Relaxed point defects in In8SbAs7 (F-43m)

Each is one defect in a periodic cell, named by the atoms that it adds and removes. Nearby atoms may have rearranged, and its site needn't be the most stable one. Unless it was free, the lattice is the bulk crystal's, which may come from another functional.

One In vacancy (As28In31Sb4), relaxed in r2SCAN+rVV10:
63
Lattice="0 12.2778 0 -12.2778 0 0 0 0 12.2778" pbc="T T T"
As -3.079 3.065 0.012
Sb -6.17 6.108 0.022
As -9.213 9.199 0.012
As -2.973 9.305 0.029
As -9.448 2.83 0.066
Sb -11.763 0.515 0.515
In -4.638 1.51 1.51
In -7.861 4.417 1.519
In -10.768 7.64 1.51
In -1.511 4.549 1.574
In -4.52 7.758 1.571
In -7.728 10.767 1.574
In -1.412 10.866 1.581
As -9.448 0.066 2.83
As -12.212 2.83 2.83
As -6.187 3.04 3.04
As -9.238 6.091 3.04
As -3.079 0.012 3.065
As -3.08 6.12 3.066
As -12.266 9.199 3.065
As -6.158 9.198 3.066
In -7.861 1.519 4.417
In -10.759 4.417 4.417
In -1.511 1.574 4.549
In -1.606 7.724 4.547
In -4.554 10.672 4.547
In -10.704 10.767 4.549
In -4.647 4.582 4.582
In -7.696 7.63 4.582
Sb -6.17 0.022 6.108
As -9.238 3.04 6.091
As -3.08 3.066 6.12
Sb -12.255 6.108 6.108
As -6.148 6.129 6.129
As -9.212 9.198 6.12
As -0.013 12.265 6.095
As -3.058 9.22 6.169
In -10.768 1.51 7.64
In -7.696 4.582 7.63
In -1.606 4.547 7.724
In -4.613 7.665 7.665
In -7.731 10.672 7.724
In -1.506 10.772 7.694
In -4.52 1.571 7.758
In -10.707 7.758 7.758
As -9.213 0.012 9.199
As -12.266 3.065 9.199
As -6.158 3.066 9.198
As -9.212 6.12 9.198
As -3.058 6.169 9.22
As -6.109 9.22 9.22
As -2.973 0.029 9.305
As -12.248 9.305 9.305
In -4.554 4.547 10.672
In -7.731 7.724 10.672
In -7.728 1.574 10.767
In -10.704 4.549 10.767
In -1.506 7.694 10.772
In -4.584 10.772 10.772
In -1.412 1.581 10.866
In -10.697 10.866 10.866
As -0.013 6.095 12.265
As -6.183 12.265 12.265

Zr in place of one In atom (As28In31Sb4Zr, charge +1), relaxed in r2SCAN+rVV10:
64
Lattice="0 12.2778 0 -12.2778 0 0 0 0 12.2778" pbc="T T T"
As -3.06 3.064 0.009
As -9.216 9.219 0.012
As -3.067 9.21 -0.001
In -4.604 1.528 1.532
In -1.52 4.613 1.522
In -10.753 7.673 1.535
In -7.665 10.758 1.523
In -10.681 1.595 1.588
In -7.719 4.555 1.571
In -4.547 7.73 1.587
In -1.574 10.701 1.572
As -6.137 3.069 3.06
As -0.002 3.073 3.062
As -9.205 6.141 3.058
As -3.067 6.133 3.058
As -6.142 9.212 3.057
As -0.002 9.218 3.071
As -9.207 12.273 3.063
As -3.058 12.276 3.066
In -7.729 1.59 4.538
In -10.685 4.552 4.537
In -1.588 7.722 4.536
In -4.554 10.696 4.533
In -1.521 1.532 4.591
In -4.581 4.584 4.58
In -7.691 7.697 4.578
In -10.744 10.753 4.596
Sb -6.127 0.015 6.129
As -9.218 3.06 6.135
As -3.067 3.056 6.126
As -6.135 6.142 6.116
Sb -12.264 6.151 6.129
As -9.216 9.209 6.129
As -0.004 12.273 6.128
As -3.122 9.159 6.2
In -10.75 1.523 7.669
In -4.547 1.595 7.731
In -1.56 4.529 7.691
In -7.69 4.589 7.666
Zr -4.645 7.632 7.7
In -10.682 7.729 7.731
In -7.741 10.713 7.695
In -1.517 10.76 7.678
As -9.202 0.009 9.209
As -3.064 0.003 9.204
As -12.267 3.07 9.209
As -6.143 3.072 9.202
As -9.207 6.133 9.204
As -3.048 6.153 9.193
As -12.273 9.214 9.203
As -6.124 9.222 9.201
In -7.669 1.542 10.744
In -1.583 1.592 10.684
In -4.544 4.533 10.695
In -10.737 4.606 10.745
In -7.749 7.729 10.703
In -10.684 10.697 10.684
In -1.506 7.7 10.761
In -4.579 10.771 10.764
Sb -12.265 0.013 12.271
As -6.139 0.007 12.271
As -9.206 3.07 12.271
As -12.271 6.138 12.27
Sb -6.127 6.147 12.267

Zr in place of one In atom (As28In31Sb4Zr, charge +1), relaxed in HSE06:
64
Lattice="0 12.2778 0 -12.2778 0 0 0 0 12.2778" pbc="T T T"
As -3.064 3.067 0.004
As -9.211 9.213 0.005
In -4.605 1.529 1.533
In -1.525 4.61 1.525
In -10.749 7.672 1.533
In -7.667 10.753 1.525
In -10.683 1.593 1.584
In -7.714 4.562 1.567
In -4.549 7.728 1.583
In -1.574 10.7 1.573
As -6.136 3.074 3.063
As -0.002 3.072 3.065
As -9.201 6.142 3.062
As -3.068 6.137 3.06
As -6.139 9.21 3.059
As -0.003 9.212 3.071
As -9.206 12.274 3.066
As -3.062 12.275 3.068
In -7.723 1.588 4.545
In -10.688 4.556 4.543
In -1.585 7.717 4.542
In -4.559 10.696 4.539
In -1.525 1.531 4.599
In -4.583 4.592 4.585
In -7.683 7.695 4.584
In -10.746 10.749 4.6
Sb -6.125 0.009 6.131
As -9.21 3.068 6.137
As -3.069 3.063 6.13
Sb -12.266 6.153 6.13
As -6.126 6.151 6.131
As -9.213 9.206 6.13
As -0.006 12.27 6.134
As -3.124 9.156 6.198
In -10.748 1.528 7.666
In -4.55 1.591 7.725
In -1.56 4.539 7.688
In -7.683 4.594 7.673
Zr -4.639 7.638 7.698
In -10.686 7.727 7.727
In -7.734 10.713 7.69
In -1.525 10.753 7.68
As -9.201 0.006 9.203
As -3.067 0.001 9.203
As -12.27 3.073 9.205
As -6.139 3.072 9.203
As -9.206 6.136 9.203
As -3.061 6.157 9.185
As -12.275 9.212 9.203
As -6.12 9.213 9.189
In -7.667 1.538 10.741
In -1.582 1.59 10.684
In -4.551 4.539 10.697
In -10.74 4.609 10.742
In -7.741 7.724 10.7
In -10.684 10.697 10.684
In -1.512 7.696 10.755
In -4.581 10.764 10.757
Sb -12.268 0.009 12.269
As -6.137 0.001 12.271
As -9.204 3.073 12.267
As -12.276 6.141 12.271
Sb -6.126 6.151 12.265
As -3.067 9.208 12.273

Zr in place of one In atom (As28In31Sb4Zr, atomic moments summing to 0.7 μB), relaxed in HSE06:
64
Lattice="0 12.2778 0 -12.2778 0 0 0 0 12.2778" pbc="T T T"
As -3.062 3.064 0.007
As -9.212 9.217 0.006
In -4.608 1.534 1.531
In -1.53 4.614 1.525
In -10.743 7.67 1.53
In -7.663 10.75 1.526
In -10.687 1.591 1.582
In -7.71 4.566 1.568
In -4.552 7.725 1.584
In -1.581 10.695 1.574
As -3.064 0.005 3.061
As -6.137 3.073 3.063
As -0.005 3.072 3.061
As -9.202 6.141 3.063
As -3.067 6.136 3.067
As -12.273 9.212 3.064
As -6.14 9.212 3.066
As -9.206 12.273 3.062
In -7.724 1.586 4.543
In -10.689 4.552 4.541
In -1.585 7.731 4.545
In -4.543 10.693 4.545
In -1.525 1.53 4.599
In -4.607 4.605 4.6
In -7.671 7.674 4.599
In -10.746 10.75 4.601
As -12.275 0.002 6.135
Sb -6.133 0.01 6.126
As -9.223 3.053 6.126
As -3.066 3.064 6.124
Sb -12.266 6.143 6.126
As -6.149 6.129 6.146
As -9.21 9.211 6.126
As -3.081 9.198 6.169
In -7.69 4.587 7.647
In -10.746 1.529 7.667
In -4.549 1.591 7.724
In -1.563 4.537 7.714
In -10.686 7.729 7.724
Zr -4.621 7.65 7.698
In -7.736 10.712 7.717
In -1.525 10.754 7.665
As -9.212 0.017 9.207
As -3.062 0.004 9.207
As -12.26 3.063 9.207
As -6.146 3.071 9.199
As -9.205 6.132 9.199
As -3.039 6.13 9.211
As -12.274 9.216 9.206
As -6.141 9.234 9.208
In -7.668 1.54 10.739
In -1.582 1.593 10.685
In -4.541 4.535 10.687
In -10.737 4.609 10.738
In -7.742 7.737 10.687
In -1.515 7.677 10.749
In -10.685 10.696 10.683
In -4.602 10.762 10.75
Sb -12.271 0.006 12.27
As -6.141 0.009 12.276
As -9.204 3.073 12.271
As -12.269 6.135 12.275
Sb -6.128 6.149 12.253
As -3.071 9.206 12.268

S in place of one As atom (As27In32SSb4, charge -1), loosely relaxed in r2SCAN+rVV10:
64
Lattice="0 12.2778 0 -12.2778 0 0 0 0 12.2778" pbc="T T T"
As -3.12 9.143 0.008
As -6.083 0.038 0.059
Sb -6.411 5.883 0.262
In -10.757 1.493 1.474
In -4.352 1.478 1.516
In -1.43 4.6 1.538
In -4.641 7.611 1.534
In -10.702 7.681 1.521
In -7.622 10.721 1.54
In -1.623 10.596 1.62
In -7.993 4.115 2.038
As -2.983 6.176 3.015
As -9.24 12.224 2.984
S -5.573 3.017 3.122
As -12.197 3.06 3.077
As -9.253 6.187 3.141
As -12.225 9.207 3.072
As -6.092 9.195 3.078
As -2.99 12.226 3.142
In -7.994 2.05 4.066
In -1.608 7.815 4.537
In -1.435 1.526 4.614
In -4.355 4.634 4.647
In -7.64 7.677 4.603
In -10.689 10.735 4.619
In -4.636 10.775 4.625
In -10.752 4.639 4.666
Sb -6.369 0.228 5.892
As -6.086 6.085 6.089
As -2.994 3.011 6.181
As -9.23 3.125 6.191
Sb -0.132 6.191 6.22
As -9.158 9.208 6.157
As -3.116 9.25 6.163
As -12.225 12.247 6.165
In -4.648 1.534 7.622
In -10.695 1.514 7.69
In -7.62 4.594 7.678
In -4.608 7.648 7.674
In -10.671 7.736 7.719
In -1.521 10.74 7.681
In -7.652 10.766 7.678
In -1.638 4.528 7.828
As -3.135 12.257 9.145
As -12.24 3.061 9.201
As -6.101 3.058 9.224
As -9.173 6.135 9.179
As -6.135 9.198 9.216
As 0 9.194 9.222
As -9.173 12.263 9.238
As -3.141 6.12 9.289
In -1.621 1.584 10.588
In -10.708 4.604 10.713
In -7.668 7.64 10.743
In -1.538 7.655 10.748
In -10.672 10.674 10.699
In -7.637 1.53 10.756
In -4.65 4.577 10.826
In -4.606 10.741 10.763
As -9.243 3.019 12.227
As -2.98 3.102 12.247
Sb -0.133 12.199 12.217
As -12.226 6.15 12.255
As -9.159 9.204 12.27

S in place of one As atom (As55In64SSb8, charge +1), relaxed in r2SCAN+rVV10:
128
Lattice="-12.2778 0 12.2778 0 12.2778 12.2778 -12.2778 12.2778 0" pbc="T T T"
As -3.071 3.068 0.007
As -3.071 0.006 3.068
As -6.134 3.069 3.07
As -0.018 3.068 3.069
As -9.208 6.145 3.067
As -3.072 6.133 3.071
As -12.273 9.209 3.069
As -6.147 9.202 3.07
In -4.609 4.606 4.607
In -7.672 7.664 4.61
In -10.743 10.75 4.613
In -13.816 13.806 4.611
As -9.208 3.067 6.144
As -3.071 3.07 6.133
Sb -12.272 6.136 6.137
As -6.139 6.138 6.138
Sb -0.001 6.139 6.141
As -15.348 9.207 6.143
As -9.206 9.208 6.131
As -3.067 9.204 6.149
Sb -18.417 12.276 6.14
As -12.279 12.278 6.137
In -7.673 4.61 7.664
In -10.689 7.732 7.731
In -4.612 7.668 7.669
In -13.808 10.745 7.672
In -7.733 10.695 7.721
In -10.743 13.804 7.665
In -16.827 13.866 7.725
In -13.869 16.824 7.727
As -9.211 0.003 9.206
As -12.273 3.069 9.209
As -6.148 3.069 9.201
As -15.349 6.143 9.21
As -9.207 6.132 9.208
As -3.067 6.147 9.206
As -18.411 9.208 9.208
As -12.285 9.208 9.209
As -6.137 9.209 9.208
As -0.005 9.206 9.208
As -15.349 12.274 9.208
As -9.206 12.286 9.208
As -3.067 12.268 9.21
As -12.272 15.345 9.207
As -6.146 15.347 9.216
As -9.209 18.411 9.208
In -13.808 7.672 10.747
In -7.731 7.722 10.695
In -16.879 10.749 10.75
In -10.687 10.685 10.686
In -4.612 10.747 10.748
In -19.949 13.81 10.73
In -13.868 13.86 10.693
In -16.827 16.824 10.667
In -10.745 16.882 10.745
In -13.808 19.947 10.746
In -10.745 4.615 10.75
In -7.672 13.807 10.753
As -12.28 6.137 12.281
As -15.35 9.208 12.275
As -9.207 9.207 12.286
As -3.068 9.208 12.269
As -18.436 12.287 12.286
Sb -12.273 12.278 12.28
As -6.138 12.278 12.278
Sb -0.006 12.268 12.27
As -21.482 15.328 12.283
As -9.208 15.348 12.272
As -15.355 15.365 12.293
Sb -18.394 18.405 12.288
As -12.275 18.418 12.274
Sb -6.141 18.414 12.279
As -9.211 21.482 12.281
In -13.817 4.61 13.808
In -10.745 7.666 13.805
In -19.95 10.729 13.809
In -7.673 10.753 13.807
In -16.857 13.781 13.783
In -4.61 13.809 13.81
In -20.022 16.842 13.849
In -13.787 16.884 13.809
In -10.747 19.946 13.811
In -16.828 7.724 13.867
In -13.87 10.693 13.862
In -22.993 13.864 13.865
In -10.682 13.866 13.867
In -7.729 16.825 13.869
In -16.829 20.026 13.869
In -13.871 22.966 13.87
As -12.273 9.208 15.347
As -6.147 9.217 15.347
As -21.48 12.284 15.326
As -9.208 12.272 15.349
As -12.276 15.347 15.348
S -18.408 15.351 15.346
As -15.354 18.402 15.327
As -15.353 12.293 15.368
As -21.477 18.41 15.364
In -13.868 7.726 16.826
In -16.826 10.668 16.827
In -20.018 13.851 16.838
In -7.726 13.867 16.828
In -22.986 16.824 16.825
In -10.681 16.827 16.827
In -13.868 20.001 16.833
In -16.825 22.969 16.829
In -10.744 10.746 16.882
In -13.785 13.809 16.887
In -16.851 16.911 16.913
In -19.946 19.964 16.883
As -9.209 9.207 18.412
Sb -18.394 12.288 18.406
As -12.274 12.273 18.42
As -15.351 15.327 18.405
As -21.476 15.364 18.408
As -18.432 18.407 18.406
In -13.808 10.745 19.949
In -10.746 13.812 19.947
In -16.88 19.945 19.946
In -16.828 13.868 20.026
In -13.868 16.836 20.003
In -19.947 16.883 19.963
In -22.966 20.005 20.006
In -20.004 22.966 20.005
In -13.87 13.869 22.968
In -16.826 16.828 22.971
In -20.003 20.003 22.967
In -22.965 22.963 22.963

S in place of one As atom (As27In32SSb4, charge +1), relaxed in HSE06:
64
Lattice="0 12.2778 0 -12.2778 0 0 0 0 12.2778" pbc="T T T"
As -6.151 0.007 0.01
As -9.201 3.05 0.006
As -3.074 3.087 0.01
Sb -6.107 6.132 0.004
As -9.205 9.205 0.004
In -4.58 1.511 1.506
In -1.512 4.61 1.523
In -10.739 7.666 1.529
In -7.668 10.736 1.528
In -10.702 1.586 1.59
In -7.737 4.573 1.56
In -4.544 7.747 1.584
In -1.584 10.701 1.579
As -3.074 6.125 3.046
As -9.2 0.001 3.054
As -3.079 0.011 3.083
S -6.138 3.063 3.07
As -0.009 3.066 3.069
As -9.2 6.129 3.084
As -12.273 9.208 3.068
As -6.146 9.205 3.068
In -10.702 4.546 4.547
In -4.549 10.672 4.547
In -1.521 1.528 4.606
In -7.74 1.572 4.56
In -4.574 4.633 4.628
In -7.671 7.678 4.606
In -1.59 7.721 4.551
In -10.743 10.746 4.611
As -12.276 -0.001 6.137
Sb -6.115 0.012 6.123
As -9.201 3.081 6.132
As -3.078 3.05 6.125
Sb -12.271 6.143 6.135
As -6.151 6.128 6.127
As -9.204 9.208 6.133
As -3.067 9.205 6.143
In -10.741 1.525 7.666
In -4.552 1.59 7.741
In -7.668 4.607 7.674
In -1.585 4.557 7.712
In -10.686 7.73 7.728
In -4.602 7.667 7.664
In -7.723 10.7 7.715
In -1.526 10.746 7.667
As -9.206 0.004 9.208
As -12.273 3.069 9.205
As -6.148 3.069 9.208
As -9.205 6.131 9.206
As -3.062 6.147 9.201
As -6.135 9.207 9.206
As -0.004 9.208 9.205
As -3.068 12.271 9.206
In -7.67 1.529 10.737
In -1.59 1.583 10.69
In -10.739 4.608 10.745
In -4.543 4.551 10.667
In -7.727 7.718 10.694
In -1.525 7.673 10.743
In -10.687 10.684 10.685
In -4.604 10.751 10.745
Sb -12.272 0.001 12.271
As -12.27 6.14 12.273
As -3.064 9.215 12.267

S in place of one As atom (As27In32SSb4, atomic moments summing to 0.6 μB), relaxed in HSE06:
64
Lattice="0 12.2778 0 -12.2778 0 0 0 0 12.2778" pbc="T T T"
As -6.144 0.009 0
As -3.078 3.077 0.012
Sb -6.128 6.119 0.015
As -9.207 9.199 0.006
Sb -0.007 12.268 -0.001
In -4.594 1.507 1.52
In -1.515 4.611 1.52
In -10.744 7.658 1.534
In -7.663 10.739 1.52
In -10.697 1.586 1.578
In -7.745 4.542 1.588
In -4.541 7.738 1.578
In -1.598 10.681 1.593
As -3.07 0.014 3.079
S -6.141 3.059 3.072
As -0.003 3.067 3.066
As -9.195 6.133 3.078
As -3.076 6.12 3.054
As -12.265 9.208 3.064
As -6.143 9.205 3.065
As -9.203 12.274 3.053
In -10.697 4.554 4.547
In -1.586 7.726 4.546
In -4.542 10.677 4.543
In -1.517 1.525 4.606
In -7.743 1.573 4.556
In -4.591 4.612 4.625
In -7.669 7.672 4.605
In -10.744 10.738 4.612
As -12.268 0 6.131
Sb -6.124 0.004 6.128
As -9.202 3.078 6.135
As -3.069 3.052 6.117
As -6.144 6.131 6.121
Sb -0.005 6.135 6.143
As -9.201 9.206 6.126
As -3.07 9.2 6.146
In -10.744 1.519 7.671
In -4.542 1.589 7.732
In -1.596 4.539 7.727
In -7.664 4.612 7.67
In -10.683 7.727 7.724
In -4.61 7.659 7.67
In -7.734 10.686 7.723
In -1.524 10.749 7.661
As -9.202 0.005 9.205
As -12.265 3.068 9.201
As -6.142 3.068 9.205
As -9.208 6.126 9.21
As -3.061 6.146 9.201
As -6.131 9.209 9.2
As -0.004 9.206 9.204
As -3.07 12.265 9.21
In -7.668 1.524 10.735
In -1.587 1.587 10.684
In -4.542 4.554 10.673
In -7.723 7.721 10.688
In -1.526 7.665 10.744
In -10.685 10.687 10.685
In -10.744 4.596 10.752
In -4.61 10.74 10.75
As -9.194 3.051 12.274
As -12.266 6.138 12.271
As -3.061 9.21 12.262

S in place of one As atom (As27In32SSb4, charge -1), relaxed in HSE06:
64
Lattice="0 12.2778 0 -12.2778 0 0 0 0 12.2778" pbc="T T T"
As -6.08 0.039 0.048
As -3.127 9.139 0.009
Sb -6.396 5.873 0.262
In -10.739 1.504 1.491
In -4.357 1.479 1.517
In -1.446 4.601 1.534
In -4.655 7.609 1.538
In -10.709 7.684 1.53
In -7.626 10.731 1.535
In -1.611 10.597 1.604
In -7.988 4.11 2.037
As -2.997 6.176 3.02
As -9.229 12.23 3
S -5.567 2.999 3.137
As -12.207 3.064 3.075
As -9.248 6.191 3.132
As -12.237 9.206 3.078
As -6.106 9.199 3.08
As -2.99 12.213 3.13
In -7.967 2.03 4.091
In -1.603 7.798 4.549
In -1.452 1.529 4.609
In -10.736 4.631 4.647
In -4.358 4.626 4.648
In -7.645 7.673 4.611
In -10.694 10.739 4.614
In -4.646 10.781 4.619
Sb -6.378 0.227 5.912
As -6.08 6.089 6.096
As -3.117 9.252 6.149
As -2.99 3.017 6.196
As -9.22 3.116 6.181
Sb -0.105 6.182 6.204
As -9.164 9.21 6.154
As -12.233 12.258 6.158
In -4.649 1.531 7.623
In -10.697 1.521 7.682
In -7.629 4.6 7.676
In -10.672 7.73 7.715
In -4.607 7.659 7.676
In -1.526 10.74 7.673
In -7.644 10.755 7.668
In -1.619 4.541 7.821
As -3.126 12.265 9.15
As -12.248 3.055 9.206
As -6.112 3.056 9.214
As -9.171 6.143 9.192
As -12.274 9.197 9.215
As -6.145 9.188 9.227
As -9.169 12.258 9.215
As -3.136 6.127 9.285
In -1.613 1.577 10.611
In -7.648 1.527 10.748
In -10.71 4.602 10.716
In -10.671 10.684 10.695
In -4.658 4.586 10.813
In -7.669 7.634 10.769
In -1.535 7.66 10.752
In -4.606 10.738 10.755
As -9.242 3.021 12.225
As -2.998 3.107 12.242
Sb -0.103 12.21 12.23
As -12.228 6.147 12.259
As -9.167 9.209 12.274

Se in place of one As atom (As27In32Sb4Se, charge -1), relaxed in r2SCAN+rVV10:
64
Lattice="0 12.2778 0 -12.2778 0 0 0 0 12.2778" pbc="T T T"
As -6.083 0.022 0.029
As -3.131 9.132 0.009
Sb -6.432 5.856 0.282
In -4.31 1.421 1.451
In -10.766 1.496 1.466
In -1.435 4.6 1.533
In -4.665 7.601 1.526
In -10.696 7.685 1.525
In -7.615 10.721 1.532
In -1.609 10.569 1.614
In -8.054 4.097 2.045
As -2.982 6.193 3.008
As -9.247 12.218 2.972
As -12.2 3.065 3.074
As -9.246 6.2 3.144
As -12.216 9.202 3.078
As -6.093 9.2 3.079
As -2.971 12.205 3.125
Se -5.593 2.976 3.159
In -8.053 2.013 4.113
In -1.607 7.824 4.541
In -1.448 1.533 4.606
In -7.637 7.688 4.615
In -10.689 10.738 4.621
In -4.642 10.793 4.614
In -10.759 4.655 4.656
In -4.31 4.694 4.702
Sb -6.392 0.225 5.908
As -6.082 6.107 6.112
As -2.977 3.02 6.205
As -9.244 3.146 6.202
Sb -0.135 6.195 6.219
As -9.157 9.217 6.161
As -3.126 9.261 6.153
As -12.232 12.256 6.156
In -4.65 1.533 7.611
In -10.694 1.51 7.684
In -7.616 4.602 7.687
In -10.668 7.736 7.714
In -4.6 7.664 7.689
In -7.627 10.748 7.679
In -1.521 10.738 7.674
In -1.619 4.53 7.849
As -3.131 12.261 9.139
As -12.225 3.057 9.208
As -6.096 3.059 9.216
As -9.165 6.148 9.186
As -12.272 9.196 9.22
As -6.142 9.182 9.233
As -9.159 12.255 9.212
As -3.135 6.126 9.294
In -1.616 1.585 10.579
In -7.637 1.526 10.734
In -10.698 4.609 10.715
In -10.666 10.689 10.69
In -4.6 10.728 10.746
In -4.664 4.597 10.825
In -7.659 7.632 10.769
In -1.533 7.66 10.754
As -9.247 3.005 12.211
As -2.982 3.115 12.224
Sb -0.137 12.195 12.215
As -12.22 6.15 12.258
As -9.161 9.212 12.266

Se in place of one As atom (As55In64Sb8Se, charge +1), relaxed in r2SCAN+rVV10:
128
Lattice="-12.2778 0 12.2778 0 12.2778 12.2778 -12.2778 12.2778 0" pbc="T T T"
As -3.074 3.068 0.009
As -9.224 12.264 3.044
As -3.073 0.009 3.067
As -6.133 3.07 3.069
As -0.027 3.068 3.07
As -9.206 6.143 3.066
As -3.073 6.13 3.071
As -6.147 9.192 3.069
In -4.61 4.605 4.605
In -7.673 7.66 4.61
In -10.755 10.739 4.616
In -13.82 13.805 4.612
As -9.206 3.067 6.143
As -3.073 3.071 6.13
Sb -12.269 6.136 6.136
As -6.136 6.137 6.136
Sb -0.004 6.146 6.145
As -15.35 9.212 6.143
As -9.206 9.204 6.131
As -3.065 9.205 6.149
As -12.282 12.279 6.137
As -9.222 15.368 6.15
In -7.673 4.612 7.658
In -10.689 7.733 7.733
In -4.611 7.667 7.666
In -13.807 10.745 7.672
In -7.738 10.685 7.732
In -10.755 13.801 7.677
In -16.826 13.865 7.72
In -13.872 16.823 7.724
As -6.148 3.07 9.191
As -15.349 6.145 9.213
As -9.207 6.13 9.205
As -3.065 6.149 9.204
As -18.417 9.209 9.208
As -12.286 9.209 9.209
As -6.129 9.209 9.207
As -0.005 9.208 9.207
As -15.35 12.273 9.205
As -9.207 12.286 9.213
As -3.065 12.269 9.21
As -6.147 15.349 9.226
As -12.273 15.354 9.208
As -9.208 18.413 9.208
In -10.756 4.617 10.739
In -13.807 7.673 10.746
In -7.738 7.734 10.683
In -16.877 10.74 10.74
In -10.688 10.684 10.685
In -4.611 10.752 10.748
In -19.946 13.811 10.722
In -13.86 13.858 10.683
In -16.825 16.82 10.658
In -10.739 16.883 10.747
In -13.806 19.949 10.744
In -7.673 13.806 10.757
As -9.224 3.044 12.261
As -12.284 6.137 12.28
As -15.35 9.204 12.274
As -9.207 9.211 12.288
As -3.065 9.213 12.266
As -18.438 12.269 12.269
Sb -12.27 12.278 12.279
As -6.136 12.28 12.279
Sb -0.007 12.268 12.266
As -15.337 15.367 12.278
As -9.206 15.35 12.273
Sb -18.391 18.421 12.273
As -12.271 18.422 12.271
Sb -6.142 18.413 12.281
As -9.21 21.483 12.279
In -16.811 13.735 13.738
In -13.82 4.611 13.806
In -10.756 7.676 13.801
In -19.946 10.723 13.811
In -7.673 10.758 13.805
In -4.611 13.812 13.811
In -20.081 16.889 13.801
In -13.778 16.885 13.808
In -10.741 19.945 13.811
In -16.826 7.72 13.865
In -13.86 10.682 13.858
In -23 13.867 13.867
In -10.678 13.866 13.865
In -7.727 16.824 13.87
In -16.826 20.037 13.873
In -13.873 22.97 13.872
As -6.147 9.226 15.347
As -9.206 12.274 15.35
As -12.268 15.349 15.346
Se -18.407 15.354 15.345
As -15.336 18.419 15.326
As -12.273 21.486 15.34
As -9.22 6.153 15.369
As -12.272 9.209 15.354
As -15.334 12.277 15.369
In -13.872 7.725 16.823
In -16.826 10.661 16.82
In -7.726 13.87 16.824
In -22.995 16.826 16.824
In -10.677 16.829 16.828
In -13.859 20.012 16.837
In -16.824 22.975 16.829
In -10.741 10.75 16.882
In -20.075 13.805 16.885
In -13.777 13.811 16.884
In -19.944 19.972 16.881
In -16.805 16.959 16.96
As -9.21 9.21 18.413
Sb -18.389 12.272 18.421
As -12.271 12.272 18.422
Sb -6.142 12.279 18.413
As -15.332 15.326 18.42
As -18.435 18.426 18.423
In -13.806 10.746 19.948
In -10.742 13.812 19.944
In -16.828 13.875 20.033
In -13.859 16.839 20.013
In -19.944 16.882 19.968
In -22.964 20.009 20.008
In -16.878 19.955 19.955
In -20.003 22.969 20.002
As -9.211 12.28 21.482
As -12.273 15.34 21.484
In -13.873 13.873 22.969
In -16.825 16.83 22.974
In -20.002 20.002 22.969
In -22.963 22.962 22.961

Se in place of one As atom (As27In32Sb4Se, charge +1), relaxed in HSE06:
64
Lattice="0 12.2778 0 -12.2778 0 0 0 0 12.2778" pbc="T T T"
As -9.205 9.205 0.004
In -4.532 1.466 1.461
In -7.786 4.616 1.518
In -1.508 4.61 1.522
In -10.747 7.674 1.527
In -7.667 10.735 1.528
In -10.705 1.585 1.589
In -4.543 7.749 1.585
In -1.577 10.692 1.577
As -3.058 6.139 3.045
Se -6.135 3.064 3.071
As -0.009 3.067 3.068
As -9.216 6.144 3.086
As -12.272 9.208 3.069
As -6.146 9.205 3.068
As -9.216 12.264 3.052
As -3.063 12.275 3.083
In -10.705 4.547 4.548
In -4.549 10.672 4.546
In -7.791 1.53 4.605
In -1.518 1.529 4.607
In -7.67 7.679 4.606
In -1.583 7.729 4.555
In -10.749 10.74 4.613
In -4.528 4.679 4.67
Sb -6.116 -0.001 6.135
As -9.218 3.083 6.149
As -3.063 3.053 6.137
Sb -12.272 6.144 6.137
As -6.15 6.141 6.14
As -9.205 9.208 6.133
As -3.067 9.207 6.144
As 0.001 12.275 6.138
In -10.749 1.522 7.674
In -4.551 1.59 7.739
In -7.667 4.607 7.675
In -1.577 4.559 7.721
In -10.685 7.729 7.728
In -4.603 7.675 7.672
In -7.725 10.694 7.72
In -1.526 10.745 7.669
As -9.206 0.003 9.208
As -12.272 3.069 9.206
As -6.147 3.068 9.207
As -9.205 6.13 9.206
As -3.063 6.147 9.202
As -6.136 9.208 9.207
As -0.003 9.207 9.205
As -3.069 12.27 9.205
In -7.669 1.529 10.735
In -1.584 1.581 10.683
In -4.544 4.55 10.665
In -10.745 4.609 10.739
In -7.728 7.723 10.689
In -1.526 7.673 10.741
In -10.685 10.683 10.684
In -4.603 10.743 10.739
As -9.216 3.049 12.27
As -3.059 3.087 12.274
As -12.27 6.142 12.271
Sb -6.105 6.144 12.27
As -3.063 9.213 12.266
Sb -12.272 12.276 12.268
As -6.151 12.272 12.274

Se in place of one As atom (As27In32Sb4Se, atomic moments summing to 0.6 μB), relaxed in HSE06:
64
Lattice="0 12.2778 0 -12.2778 0 0 0 0 12.2778" pbc="T T T"
Sb -6.12 6.137 0
As -9.208 9.203 0.007
Sb -0.006 12.271 0.001
In -4.545 1.465 1.474
In -7.794 4.596 1.538
In -1.508 4.614 1.519
In -10.753 7.668 1.534
In -7.662 10.741 1.521
In -10.697 1.589 1.579
In -4.54 7.746 1.58
In -1.59 10.678 1.59
As -3.055 0.004 3.079
Se -6.136 3.067 3.069
As -0.003 3.069 3.066
As -3.061 6.136 3.052
As -9.209 6.153 3.081
As -12.265 9.212 3.064
As -6.143 9.208 3.067
As -9.217 12.262 3.053
In -10.699 4.557 4.546
In -1.581 7.736 4.547
In -4.542 10.68 4.542
In -7.789 1.534 4.602
In -1.515 1.527 4.607
In -7.67 7.678 4.608
In -10.753 10.734 4.616
In -4.543 4.661 4.669
As -12.27 0.002 6.133
As -3.053 3.056 6.13
As -6.144 6.148 6.134
Sb -0.006 6.139 6.143
As -9.202 9.21 6.128
As -3.07 9.205 6.147
Sb -6.12 12.273 6.142
As -9.218 3.083 6.15
In -10.752 1.518 7.678
In -4.54 1.595 7.734
In -1.589 4.545 7.734
In -7.662 4.615 7.671
In -10.683 7.73 7.723
In -4.609 7.669 7.677
In -7.735 10.684 7.729
In -1.522 10.75 7.663
As -9.203 0.006 9.203
As -12.265 3.071 9.2
As -6.143 3.07 9.207
As -9.208 6.129 9.209
As -3.06 6.152 9.2
As -6.132 9.212 9.201
As -0.002 9.208 9.206
As -3.069 12.267 9.208
In -7.67 1.527 10.734
In -1.579 1.586 10.677
In -10.752 4.602 10.744
In -4.54 4.557 10.668
In -7.726 7.729 10.684
In -1.528 7.67 10.745
In -10.685 10.691 10.685
In -4.61 10.737 10.743
As -6.145 0.001 12.265
As -9.209 3.054 12.259
As -3.062 3.081 12.276
As -12.267 6.145 12.268
As -3.062 9.214 12.261
